Relaxed point defects in Sb2S3 (Pnma)

Each is one defect in a periodic cell, named by the atoms that it adds and removes. Nearby atoms may have rearranged, and its site needn't be the most stable one. Unless it was free, the lattice is the bulk crystal's, which may come from another functional.

One S vacancy (S35Sb24, charge +2), loosely relaxed in r2SCAN+rVV10:
59
Lattice="0 0 11.2072 11.4652 0 0 0 11.5233 0" pbc="T T T"
Sb 7.392 2.894 0.375
Sb 7.418 6.725 0.374
Sb 7.387 10.557 0.364
S 1.357 6.706 0.747
S 1.43 2.756 0.83
S 1.401 10.633 0.767
S 5.157 2.884 1.393
S 5.162 6.721 1.395
S 5.15 10.557 1.382
Sb 11.352 0.942 1.48
Sb 0.259 4.74 2.001
Sb 0.246 8.671 1.971
S 8.088 0.96 2.124
S 8.101 4.799 2.122
S 8.102 8.648 2.115
S 2.337 8.662 3.443
S 2.347 4.781 3.46
Sb 6.118 0.976 3.714
Sb 6.107 4.818 3.662
Sb 6.112 8.656 3.666
S 10.945 6.727 4.228
S 10.925 2.841 4.259
S 10.918 10.623 4.254
S 7.191 6.741 4.948
S 7.203 2.906 4.961
S 7.208 10.573 4.961
Sb 1.829 6.723 5.056
Sb 1.643 3.004 5.378
Sb 1.638 10.434 5.351
Sb 9.772 0.977 5.981
Sb 9.773 4.831 5.957
Sb 9.77 8.657 5.96
S 4.315 0.935 6.255
S 4.279 4.765 6.256
S 4.279 8.635 6.258
S 0.668 4.749 6.925
S 0.665 8.717 6.927
S 0.553 0.974 7.069
Sb 5.382 2.852 7.54
Sb 5.345 6.704 7.545
Sb 5.379 10.554 7.544
S 9.319 6.736 7.712
S 9.158 10.541 7.749
S 9.159 2.929 7.75
S 3.358 2.876 9.069
S 3.353 6.714 9.09
S 3.354 10.555 9.072
Sb 11.207 2.961 9.166
Sb 11.219 10.508 9.163
Sb 11.255 6.728 9.465
S 6.288 0.956 9.801
S 6.277 4.803 9.831
S 6.279 8.633 9.833
S 10.062 0.985 10.444
S 10.064 4.83 10.544
S 10.077 8.65 10.542
Sb 4.029 0.945 10.795
Sb 4.029 4.793 10.839
Sb 4.029 8.625 10.847

One S vacancy (S35Sb24, charge -2), relaxed in r2SCAN+rVV10:
59
Lattice="0 0 11.2072 11.4652 0 0 0 11.5233 0" pbc="T T T"
Sb 7.406 2.878 0.319
Sb 7.399 6.771 0.386
Sb 7.393 10.536 0.387
S 1.436 6.678 0.724
S 1.443 2.818 0.757
S 1.394 10.514 0.767
S 5.104 6.764 1.337
S 5.196 2.942 1.429
S 5.155 10.559 1.444
Sb 0.36 4.756 1.975
Sb 0.349 0.89 2.083
S 8.085 0.965 2.134
S 8.088 4.858 2.142
Sb 0.333 8.6 2.061
S 8.042 8.643 2.2
S 2.436 0.947 3.549
Sb 6.005 1.005 3.47
S 2.378 4.796 3.497
S 2.386 8.625 3.5
Sb 6.09 4.81 3.644
Sb 5.96 8.622 3.709
S 10.86 10.564 4.213
S 10.974 2.864 4.28
S 10.924 6.725 4.282
S 7.14 2.878 4.888
S 7.183 6.734 4.973
S 6.885 10.66 4.975
Sb 1.772 2.987 5.287
Sb 1.793 6.833 5.277
Sb 1.895 10.698 5.354
Sb 9.831 0.866 5.947
Sb 9.828 8.614 5.943
Sb 9.783 4.765 6.061
S 4.253 8.311 6.135
S 4.315 4.635 6.266
Sb 4.725 11.175 6.867
S 0.632 0.928 6.996
S 0.592 4.767 7.034
S 0.589 8.618 7.03
Sb 5.438 2.633 7.39
Sb 5.448 6.605 7.367
S 9.133 10.552 7.736
S 9.162 2.846 7.77
S 9.158 6.692 7.758
S 3.437 2.822 9.005
S 3.422 6.699 9.032
S 3.254 10.697 9.045
Sb 11.148 2.882 9.313
Sb 11.168 6.742 9.286
Sb 11.119 10.575 9.294
S 6.326 8.7 9.813
S 6.329 0.957 9.912
S 6.347 4.803 9.869
S 10.036 8.64 10.543
S 10.034 0.97 10.57
S 10.073 4.807 10.566
Sb 3.988 0.959 10.729
Sb 4.058 8.65 10.701
Sb 4.063 4.808 10.763

One S vacancy (S35Sb24, charge -1, atomic moments summing to 0.5 μB), relaxed in r2SCAN+rVV10:
59
Lattice="0 0 11.2072 11.4652 0 0 0 11.5233 0" pbc="T T T"
Sb 7.434 2.892 0.35
Sb 7.434 6.772 0.43
Sb 7.434 10.508 0.419
S 1.455 2.838 0.709
S 1.436 6.681 0.715
S 1.42 10.506 0.714
S 5.106 6.779 1.336
S 5.182 10.566 1.436
S 5.223 2.918 1.46
Sb 0.357 0.914 1.97
Sb 0.352 4.76 1.977
Sb 0.295 8.604 1.979
S 8.112 0.938 2.184
S 8.087 4.862 2.184
S 8.048 8.659 2.243
S 2.385 0.936 3.5
Sb 6.028 1.009 3.47
S 2.367 4.777 3.494
S 2.333 8.63 3.481
Sb 6.074 4.807 3.679
Sb 5.944 8.627 3.774
S 10.856 10.557 4.209
S 10.939 2.866 4.273
S 10.9 6.715 4.264
S 7.121 2.88 4.912
S 7.179 6.739 4.989
S 6.864 10.651 5.07
Sb 1.692 10.604 5.22
Sb 1.737 2.944 5.264
Sb 1.762 6.797 5.266
Sb 9.752 0.911 6.037
Sb 9.796 4.77 5.996
Sb 9.769 8.585 5.979
S 4.251 8.335 6.15
S 4.335 4.621 6.278
Sb 4.616 11.312 6.775
S 0.564 0.921 7.004
S 0.592 4.763 7.003
S 0.573 8.626 6.98
Sb 5.451 6.611 7.353
Sb 5.507 2.668 7.502
S 9.143 2.858 7.77
S 9.164 6.699 7.751
S 9.116 10.543 7.769
S 3.463 2.832 9.022
S 3.391 10.724 8.974
S 3.45 6.686 9.057
Sb 11.16 2.883 9.29
Sb 11.168 6.728 9.298
Sb 11.144 10.571 9.273
S 6.395 8.679 9.837
S 6.372 0.981 9.91
S 6.388 4.804 9.909
S 10.057 4.811 10.544
S 10.05 8.636 10.547
S 10.061 0.968 10.556
Sb 4.045 0.952 10.739
Sb 4.136 8.613 10.731
Sb 4.087 4.808 10.775

One Sb vacancy (S36Sb23, charge -3), loosely relaxed in r2SCAN+rVV10:
59
Lattice="0 0 11.2072 11.4652 0 0 0 11.5233 0" pbc="T T T"
Sb 7.356 6.726 0.339
Sb 7.432 2.901 0.382
S 1.586 3.126 0.432
S 1.575 10.29 0.414
Sb 7.432 10.559 0.385
S 1.432 6.705 0.677
S 5.128 10.563 1.346
S 5.128 2.879 1.352
S 5.171 6.728 1.468
Sb 0.41 4.72 1.809
Sb 0.408 8.704 1.808
S 8.03 0.968 2.139
S 8.066 4.777 2.134
S 8.069 8.685 2.135
S 2.254 0.961 3.458
S 2.348 4.773 3.477
S 2.349 8.668 3.461
Sb 6.042 4.844 3.638
Sb 6.047 8.651 3.642
Sb 6.016 0.986 3.682
S 10.87 2.893 4.307
S 10.865 6.732 4.269
S 10.868 10.558 4.308
S 7.146 2.894 4.914
S 7.158 6.749 4.885
S 7.145 10.61 4.922
Sb 1.74 2.764 5.12
Sb 1.738 10.667 5.114
Sb 1.631 6.714 5.257
Sb 9.809 0.975 6.014
Sb 9.783 4.739 5.968
Sb 9.777 8.729 5.984
S 4.387 0.942 6.35
S 4.354 4.766 6.299
S 4.365 8.634 6.299
S 0.614 0.959 6.986
S 0.534 4.865 7.047
S 0.526 8.589 7.065
Sb 5.496 2.891 7.559
Sb 5.372 6.7 7.648
Sb 5.506 10.515 7.558
S 9.14 2.875 7.768
S 9.034 6.731 7.759
S 9.137 10.597 7.776
S 3.289 6.718 9.026
S 3.437 10.551 9.046
S 3.434 2.89 9.052
Sb 11.066 6.735 9.134
Sb 11.162 2.872 9.393
Sb 11.17 10.59 9.384
S 6.283 0.965 9.839
S 6.291 4.832 9.844
S 6.29 8.616 9.83
S 9.999 4.771 10.557
S 10.006 8.695 10.552
S 10.113 0.971 10.677
Sb 3.899 4.728 10.838
Sb 3.901 8.708 10.827
Sb 4.02 0.956 10.851

One Sb vacancy (S36Sb23, charge -2, atomic moments summing to 0.7 μB), loosely relaxed in r2SCAN+rVV10:
59
Lattice="0 0 11.2072 11.4652 0 0 0 11.5233 0" pbc="T T T"
Sb 7.359 6.725 0.342
Sb 7.429 2.897 0.385
S 1.567 3.128 0.442
S 1.541 10.33 0.422
Sb 7.426 10.565 0.39
S 1.423 6.725 0.683
S 5.133 2.873 1.354
S 5.13 10.563 1.35
S 5.177 6.726 1.474
Sb 0.371 4.737 1.794
Sb 0.368 8.72 1.799
S 8.047 0.968 2.136
S 8.08 4.769 2.131
S 8.079 8.69 2.132
S 2.249 0.983 3.436
S 2.343 8.7 3.437
S 2.341 4.768 3.455
Sb 6.061 4.841 3.64
Sb 6.062 8.65 3.643
Sb 6.043 0.982 3.687
S 10.851 2.897 4.308
S 10.851 6.737 4.264
S 10.849 10.568 4.306
S 7.156 2.886 4.931
S 7.17 6.745 4.89
S 7.154 10.607 4.939
Sb 1.713 2.792 5.109
Sb 1.714 10.684 5.087
Sb 1.624 6.727 5.217
Sb 9.806 0.976 6.031
Sb 9.787 4.749 5.981
Sb 9.785 8.724 5.998
S 4.366 0.933 6.345
S 4.34 4.758 6.289
S 4.348 8.626 6.288
S 0.622 0.959 7.012
S 0.566 4.862 7.038
S 0.555 8.597 7.072
Sb 5.476 2.877 7.553
Sb 5.363 6.696 7.629
Sb 5.482 10.512 7.555
S 9.167 2.879 7.785
S 9.05 6.73 7.772
S 9.147 10.589 7.794
S 3.298 6.715 9.037
S 3.422 2.893 9.058
Sb 11.077 6.715 9.145
S 3.423 10.543 9.053
Sb 11.178 2.854 9.408
Sb 11.165 10.56 9.394
S 6.28 0.96 9.83
S 6.297 4.833 9.841
S 6.287 8.609 9.832
S 10.014 4.766 10.555
S 10.009 8.667 10.556
S 10.134 0.952 10.672
Sb 4.024 0.955 10.848
Sb 3.927 4.732 10.83
Sb 3.927 8.698 10.823

One interstitial S atom (S37Sb24, charge -2), relaxed in r2SCAN+rVV10:
61
Lattice="0 0 11.2072 11.4652 0 0 0 11.5233 0" pbc="T T T"
Sb 7.365 6.725 0.387
Sb 7.359 10.55 0.381
Sb 7.389 2.875 0.54
S 1.576 6.843 0.511
S 1.534 10.522 0.586
S 1.666 2.87 0.758
S 10.049 2.911 0.964
S 5.015 2.868 1.45
S 5.084 6.738 1.361
S 5.085 10.531 1.377
Sb 0.351 4.767 1.838
Sb 0.444 8.648 1.793
Sb 0.306 0.985 1.948
S 8.059 8.63 2.144
S 7.944 0.92 2.182
S 7.927 4.829 2.19
S 2.432 0.958 3.434
S 2.435 4.843 3.442
S 2.365 8.632 3.425
Sb 5.916 0.962 3.698
Sb 5.905 4.826 3.711
Sb 6.037 8.658 3.684
S 11.033 2.908 4.091
S 10.913 6.661 4.216
S 10.932 10.641 4.159
S 7.068 2.899 4.89
S 7.124 6.732 4.915
S 7.119 10.589 4.916
Sb 1.801 2.883 5.13
Sb 1.742 6.688 5.179
Sb 1.725 10.598 5.177
Sb 9.816 8.672 5.777
Sb 9.846 4.823 6.049
Sb 9.825 1.038 6.086
S 4.329 0.929 6.319
S 4.341 4.768 6.331
S 4.326 8.604 6.28
S 0.595 8.673 6.787
S 0.657 1.004 6.934
S 0.656 4.771 6.948
Sb 5.442 2.842 7.588
Sb 5.447 6.703 7.58
S 9.225 6.794 7.623
Sb 5.414 10.52 7.586
S 9.19 10.548 7.601
S 9.139 2.893 7.862
S 3.396 6.707 9.024
S 3.363 10.542 9.027
S 3.391 2.858 9.06
Sb 11.284 6.861 9.156
Sb 11.207 10.477 9.182
S 6.271 0.906 9.814
Sb 10.965 2.853 9.816
S 6.275 4.821 9.803
S 6.285 8.633 9.812
S 10.065 8.648 10.41
S 9.988 0.526 10.525
S 10.118 5.225 10.501
Sb 4.019 0.924 10.828
Sb 4.023 4.767 10.809
Sb 3.961 8.606 10.814

One interstitial S atom (S37Sb24, charge -1, atomic moments summing to 0.7 μB), relaxed in r2SCAN+rVV10:
61
Lattice="0 0 11.2072 11.4652 0 0 0 11.5233 0" pbc="T T T"
Sb 7.362 6.7 0.371
Sb 7.348 10.532 0.388
Sb 7.36 2.849 0.483
S 1.485 6.76 0.604
S 1.458 10.531 0.598
S 10.078 2.79 0.814
S 1.716 2.895 0.78
S 5.016 2.853 1.437
S 5.101 6.714 1.375
S 5.076 10.518 1.381
Sb 0.443 4.746 1.94
Sb 0.384 8.646 1.867
Sb 0.448 1.003 2.06
S 7.995 4.784 2.142
S 8.066 8.616 2.132
S 7.971 0.909 2.157
S 2.369 8.657 3.424
S 2.51 0.968 3.498
S 2.446 4.859 3.474
Sb 5.967 0.953 3.694
Sb 5.983 4.798 3.682
Sb 6.057 8.64 3.674
S 11.048 2.902 4.107
S 10.933 6.7 4.179
S 10.972 10.66 4.164
S 7.112 2.88 4.9
S 7.148 6.711 4.908
S 7.138 10.57 4.919
Sb 1.787 2.899 5.235
Sb 1.746 6.736 5.184
Sb 1.759 10.592 5.209
Sb 9.818 8.69 5.801
Sb 9.818 4.839 6.04
Sb 9.833 1.024 6.054
S 4.326 0.92 6.319
S 4.325 4.753 6.304
S 4.313 8.595 6.262
S 0.595 8.695 6.831
S 0.658 1.017 6.943
S 0.633 4.794 6.95
Sb 5.418 2.844 7.596
Sb 5.398 6.687 7.574
S 9.205 6.827 7.604
Sb 5.398 10.51 7.581
S 9.205 10.563 7.623
S 9.148 2.938 7.809
S 3.357 6.696 9.034
S 3.347 10.514 9.038
S 3.373 2.854 9.069
Sb 11.243 6.879 9.156
Sb 11.22 10.522 9.24
Sb 10.988 2.967 9.672
S 6.242 0.886 9.804
S 6.265 4.811 9.802
S 6.26 8.611 9.817
S 9.83 0.662 10.373
S 10.026 5.211 10.421
S 10.054 8.679 10.432
Sb 4.001 0.915 10.831
Sb 4.017 4.752 10.834
Sb 3.968 8.598 10.809

One interstitial Sb atom (S36Sb25, charge +5), loosely relaxed in r2SCAN+rVV10:
61
Lattice="0 0 11.2072 11.4652 0 0 0 11.5233 0" pbc="T T T"
Sb 7.351 6.671 0.256
Sb 7.36 2.82 0.474
Sb 7.34 10.53 0.462
S 1.431 2.71 0.735
S 1.403 10.707 0.733
S 1.36 6.742 0.774
S 5.014 6.691 1.249
Sb 3.306 0.924 1.253
S 5.021 2.839 1.528
S 5.016 10.537 1.555
Sb 0.058 0.98 2.112
S 7.973 4.76 2.07
S 7.966 8.621 2.071
S 8.093 0.928 2.198
Sb 0.347 4.847 2.16
Sb 0.336 8.628 2.172
S 2.3 0.965 3.508
S 2.426 4.78 3.522
S 2.414 8.712 3.53
Sb 6.091 0.952 3.747
Sb 6.021 4.861 3.733
Sb 6.019 8.567 3.728
S 11.003 6.732 4.077
S 10.941 2.89 4.26
S 10.927 10.61 4.279
S 7.19 2.954 4.937
S 7.246 6.716 4.915
S 7.177 10.486 4.939
Sb 1.793 6.754 5.174
Sb 1.666 3.042 5.427
Sb 1.653 10.472 5.441
Sb 9.788 1.005 6.016
Sb 9.761 4.855 6.119
Sb 9.743 8.68 6.107
S 4.454 0.914 6.157
S 4.359 4.825 6.219
S 4.347 8.525 6.236
S 0.632 4.854 6.987
S 0.616 8.635 6.972
S 0.545 0.988 7.063
Sb 5.612 2.898 7.27
Sb 5.595 10.463 7.294
Sb 5.47 6.683 7.571
S 9.109 2.956 7.764
S 9.191 6.76 7.803
S 9.093 10.566 7.752
S 3.277 2.969 8.681
S 3.267 10.448 8.682
S 3.348 6.682 9.028
Sb 11.1 2.932 9.335
Sb 11.09 10.622 9.321
Sb 11.159 6.78 9.539
S 6.307 0.929 9.596
Sb 3.961 0.944 9.72
S 6.234 4.711 9.85
S 6.229 8.675 9.837
S 9.962 1.018 10.562
S 10 4.84 10.637
S 9.996 8.733 10.63
Sb 3.97 4.847 10.794
Sb 3.961 8.507 10.778

One interstitial Sb atom (S36Sb25, charge +3), relaxed in r2SCAN+rVV10:
61
Lattice="0 0 11.2072 11.4652 0 0 0 11.5233 0" pbc="T T T"
Sb 7.735 2.896 0.201
Sb 7.461 6.756 0.29
Sb 7.461 10.55 0.287
S 1.313 2.826 0.773
S 1.311 6.71 0.782
S 1.315 10.527 0.775
S 5.54 2.882 1.21
S 5.211 6.711 1.328
S 5.208 10.574 1.321
Sb 0.037 0.798 2.041
S 8.203 0.957 2.041
S 8.207 4.811 2.044
Sb 0.189 8.626 2.026
Sb 0.038 4.92 2.068
S 8.113 8.648 2.073
Sb 3.152 2.86 2.409
S 2.12 0.904 3.541
S 2.141 4.83 3.533
S 2.269 8.637 3.535
Sb 6.203 0.988 3.573
Sb 6.202 4.801 3.574
Sb 6.094 8.654 3.56
S 10.871 6.674 4.246
S 10.863 10.595 4.266
S 10.801 2.885 4.38
S 7.247 2.895 4.905
S 7.19 6.741 4.879
S 7.188 10.572 4.877
Sb 1.64 6.86 5.348
Sb 1.632 10.416 5.352
Sb 1.496 2.879 5.606
Sb 9.665 0.956 6.025
Sb 9.664 4.823 6.026
S 4.311 0.932 6.163
S 4.318 4.78 6.161
S 4.257 8.62 6.217
Sb 9.615 8.655 6.169
S 0.57 8.627 6.958
S 0.493 0.96 7.068
S 0.501 4.809 7.061
Sb 5.419 2.859 7.4
Sb 5.403 6.695 7.424
Sb 5.404 10.554 7.426
S 9.075 2.888 7.791
S 9.176 6.761 7.843
S 9.176 10.536 7.843
S 3.404 2.878 8.962
S 3.411 6.696 9.031
S 3.412 10.575 9.036
Sb 11.156 2.905 9.146
Sb 11.23 6.78 9.463
Sb 11.24 10.534 9.453
S 6.405 0.957 9.701
S 6.4 4.803 9.701
S 6.328 8.638 9.79
S 10.141 0.971 10.548
S 10.108 4.834 10.542
Sb 4.136 0.931 10.64
Sb 4.131 4.813 10.637
S 10.017 8.665 10.627
Sb 4.109 8.63 10.854

One interstitial Sb atom (S36Sb25, charge +4, atomic moments summing to 0.7 μB), loosely relaxed in r2SCAN+rVV10:
61
Lattice="0 0 11.2072 11.4652 0 0 0 11.5233 0" pbc="T T T"
Sb 7.383 6.683 0.23
Sb 7.411 2.856 0.407
Sb 7.39 10.518 0.396
S 1.401 2.732 0.796
S 1.372 6.732 0.803
S 1.38 10.7 0.791
S 5.044 6.694 1.21
Sb 3.332 0.931 1.395
S 5.105 2.911 1.441
S 5.096 10.48 1.465
S 8.021 4.789 2.043
S 8.011 8.603 2.042
S 8.102 0.936 2.135
Sb 0.018 0.977 2.089
Sb 0.329 4.842 2.163
Sb 0.319 8.615 2.165
S 2.388 4.771 3.56
S 2.378 8.711 3.561
S 2.12 0.971 3.661
Sb 6.128 0.961 3.708
Sb 6.048 4.852 3.675
Sb 6.047 8.587 3.675
S 10.964 6.736 4.147
S 10.877 2.918 4.338
S 10.868 10.577 4.351
S 7.21 2.949 4.897
S 7.256 6.72 4.883
S 7.203 10.505 4.895
Sb 1.75 6.749 5.219
Sb 1.63 3.021 5.462
Sb 1.623 10.478 5.464
Sb 9.756 0.998 6.037
S 4.448 0.914 6.107
Sb 9.727 4.851 6.14
Sb 9.719 8.666 6.127
S 4.367 4.824 6.179
S 4.36 8.535 6.189
S 0.576 4.867 7.042
S 0.569 8.613 7.03
S 0.517 0.984 7.091
Sb 5.572 2.889 7.275
Sb 5.564 10.478 7.291
Sb 5.483 6.686 7.505
S 9.099 2.945 7.803
S 9.086 10.564 7.79
S 9.142 6.753 7.864
S 3.307 2.934 8.673
S 3.298 10.469 8.676
S 3.374 6.692 8.991
Sb 11.114 2.931 9.333
Sb 11.103 10.606 9.317
Sb 11.143 6.769 9.492
S 6.346 0.932 9.559
Sb 3.993 0.939 9.825
S 6.26 4.726 9.79
S 6.254 8.67 9.787
S 9.992 1.009 10.572
S 10.026 8.725 10.645
S 10.026 4.827 10.651
Sb 3.989 8.529 10.74
Sb 4.003 4.844 10.757

One interstitial Sb atom (S36Sb25, charge +2, atomic moments summing to 0.5 μB), relaxed in r2SCAN+rVV10:
61
Lattice="0 0 11.2072 11.4652 0 0 0 11.5233 0" pbc="T T T"
Sb 7.614 2.894 0.275
Sb 7.378 6.737 0.287
Sb 7.374 10.562 0.282
S 1.409 2.864 0.721
S 1.347 6.713 0.737
S 1.346 10.515 0.706
S 5.225 2.877 1.017
S 5.13 6.688 1.315
S 5.13 10.583 1.321
Sb 0.216 0.931 1.886
Sb 0.193 4.788 1.91
S 8.116 1.01 2.038
S 8.117 4.76 2.039
Sb 0.233 8.62 2.031
S 8.06 8.632 2.036
Sb 3.706 2.864 3.075
S 2.228 0.85 3.471
S 2.191 4.86 3.528
Sb 6.05 8.644 3.538
S 2.291 8.653 3.529
Sb 6.21 0.955 3.707
Sb 6.208 4.814 3.705
S 10.891 6.716 4.308
S 10.875 10.589 4.325
S 10.842 2.876 4.389
S 7.287 2.891 4.949
S 7.212 6.775 4.88
S 7.242 10.514 4.861
Sb 1.681 6.848 5.335
Sb 1.669 10.482 5.334
Sb 1.499 2.907 5.621
Sb 9.715 0.964 6.056
Sb 9.708 4.82 6.064
Sb 9.714 8.665 6.051
S 4.392 0.915 6.158
S 4.388 4.783 6.163
S 4.301 8.622 6.153
S 0.579 8.646 7.007
S 0.533 0.96 7.094
S 0.542 4.82 7.08
Sb 5.419 6.728 7.448
Sb 5.422 10.519 7.447
Sb 5.448 2.859 7.465
S 9.12 2.898 7.815
S 9.135 6.751 7.812
S 9.147 10.539 7.813
S 3.354 2.865 8.9
S 3.363 6.752 8.944
S 3.369 10.512 8.947
Sb 11.168 2.9 9.284
Sb 11.141 6.778 9.388
Sb 11.164 10.537 9.387
S 6.296 0.92 9.685
S 6.281 4.821 9.674
S 6.293 8.634 9.801
Sb 4.009 0.912 10.617
S 10.077 0.979 10.567
Sb 3.999 4.818 10.608
S 10.059 4.824 10.573
S 9.99 8.664 10.613
Sb 4.029 8.627 10.784

S in place of one Sb atom (S37Sb23, charge +1), relaxed in r2SCAN+rVV10:
60
Lattice="0 0 11.2072 11.4652 0 0 0 11.5233 0" pbc="T T T"
Sb 7.434 2.878 0.368
Sb 7.421 6.731 0.363
Sb 7.431 10.586 0.366
S 1.446 2.567 0.768
S 1.301 6.714 0.775
S 1.45 10.823 0.77
S 5.181 2.882 1.378
S 5.152 6.723 1.362
S 5.183 10.57 1.385
S 0.949 0.939 1.944
S 8.123 0.971 2.113
Sb 0.251 4.795 2.126
S 8.092 4.819 2.12
Sb 0.251 8.633 2.106
S 8.096 8.633 2.116
S 2.421 0.942 3.416
S 2.365 4.732 3.461
S 2.355 8.69 3.461
Sb 6.099 0.976 3.604
Sb 6.085 4.823 3.655
Sb 6.089 8.656 3.65
S 10.974 6.707 4.034
S 10.884 2.861 4.235
S 10.881 10.585 4.246
S 7.155 2.906 4.924
S 7.154 6.742 4.942
S 7.162 10.58 4.918
Sb 1.765 6.714 5.149
Sb 1.645 2.935 5.315
Sb 1.645 10.493 5.308
Sb 9.758 0.96 5.872
Sb 9.731 4.775 6.009
Sb 9.723 8.67 6.01
S 4.248 0.943 6.243
S 4.269 4.791 6.272
S 4.266 8.616 6.269
S 0.594 4.826 6.9
S 0.588 8.604 6.895
S 0.512 0.96 6.982
Sb 5.338 2.853 7.533
Sb 5.334 10.559 7.53
Sb 5.364 6.708 7.555
S 9.099 2.927 7.695
S 9.096 10.525 7.691
S 9.174 6.728 7.759
S 3.337 2.873 9.078
S 3.352 6.721 9.1
S 3.338 10.563 9.075
Sb 11.079 2.862 9.245
Sb 11.085 10.607 9.227
Sb 11.154 6.735 9.378
S 6.322 0.958 9.794
S 6.261 4.794 9.821
S 6.265 8.653 9.823
S 9.98 0.966 10.462
S 10.048 4.796 10.562
S 10.06 8.689 10.557
Sb 4.054 0.956 10.802
Sb 4.022 4.799 10.845
Sb 4.022 8.633 10.84

Sb in place of one S atom (S35Sb25, charge -1), relaxed in r2SCAN+rVV10:
60
Lattice="0 0 11.2072 11.4652 0 0 0 11.5233 0" pbc="T T T"
Sb 7.449 6.729 0.406
Sb 7.504 2.834 0.489
Sb 7.506 10.618 0.492
S 1.37 2.858 0.632
S 1.379 6.699 0.615
S 1.366 10.543 0.636
S 5.206 10.571 1.438
S 5.208 2.862 1.451
S 5.247 6.731 1.541
Sb 0.192 0.944 1.856
Sb 0.293 4.789 1.886
Sb 0.282 8.616 1.883
S 8.231 0.959 2.14
S 8.142 4.777 2.204
S 8.143 8.678 2.211
S 2.234 0.953 3.383
S 2.32 4.801 3.389
S 2.31 8.624 3.389
Sb 6.105 4.815 3.664
Sb 6.104 8.65 3.664
Sb 5.983 0.977 3.838
S 10.807 2.886 4.16
S 10.863 6.722 4.184
S 10.806 10.563 4.154
S 7.19 2.906 4.982
S 7.166 6.735 4.96
S 7.179 10.58 4.99
Sb 1.639 2.843 5.147
Sb 1.675 6.705 5.134
Sb 1.63 10.571 5.138
Sb 9.721 0.971 5.894
Sb 9.737 4.805 5.951
Sb 9.73 8.653 5.966
Sb 4.103 0.948 6.162
S 4.268 4.816 6.312
S 4.27 8.569 6.311
S 0.558 0.958 6.85
S 0.552 4.807 6.919
S 0.548 8.635 6.921
Sb 5.456 2.982 7.582
Sb 5.358 6.696 7.581
Sb 5.457 10.421 7.561
S 9.142 2.883 7.692
S 9.105 6.732 7.717
S 9.14 10.583 7.698
S 3.456 2.924 9.171
Sb 11.163 2.912 9.207
S 3.387 6.71 9.16
Sb 11.141 6.743 9.205
S 3.455 10.514 9.154
Sb 11.164 10.571 9.21
S 6.362 0.957 9.882
S 6.335 8.579 9.948
S 6.337 4.857 9.97
S 10.054 0.985 10.442
S 10.035 4.814 10.461
S 10.032 8.679 10.463
Sb 4.118 0.939 10.885
Sb 4.079 4.772 10.935
Sb 4.073 8.63 10.905
